Relaxed surfaces of NbTa3C4 (Pm-3m)

Miller indices refer to the conventional cell with roughly a = 4.5 Å. A slab's termination, or an adsorbate's site, needn't be the most stable one. Unless it was free, the lattice is the bulk crystal's, which may come from another functional.

A (100) slab (12 C, 3 Nb and 9 Ta atoms), relaxed in r2SCAN with the first 8 atoms held:
24
Lattice="4.4667 0 0 0 4.4667 0 0 0 26.0667" pbc="T T F"
C 0 0 11.917
Ta 2.233 0 11.917
Ta 0 2.233 11.917
C 2.233 2.233 11.917
Nb 0 0 14.15
C 2.233 0 14.15
C 0 2.233 14.15
Ta 2.233 2.233 14.15
C 0 0 7.373
C 2.233 2.233 7.416
Ta 2.233 0 7.596
Ta 0 2.233 7.596
Nb 0 0 9.727
C 2.233 0 9.668
C 0 2.233 9.668
Ta 2.233 2.233 9.728
Ta 2.233 0 16.339
Ta 0 2.233 16.339
C 0 0 16.399
C 2.233 2.233 16.395
Nb 0 0 18.478
Ta 2.233 2.233 18.467
C 2.233 0 18.657
C 0 2.233 18.657
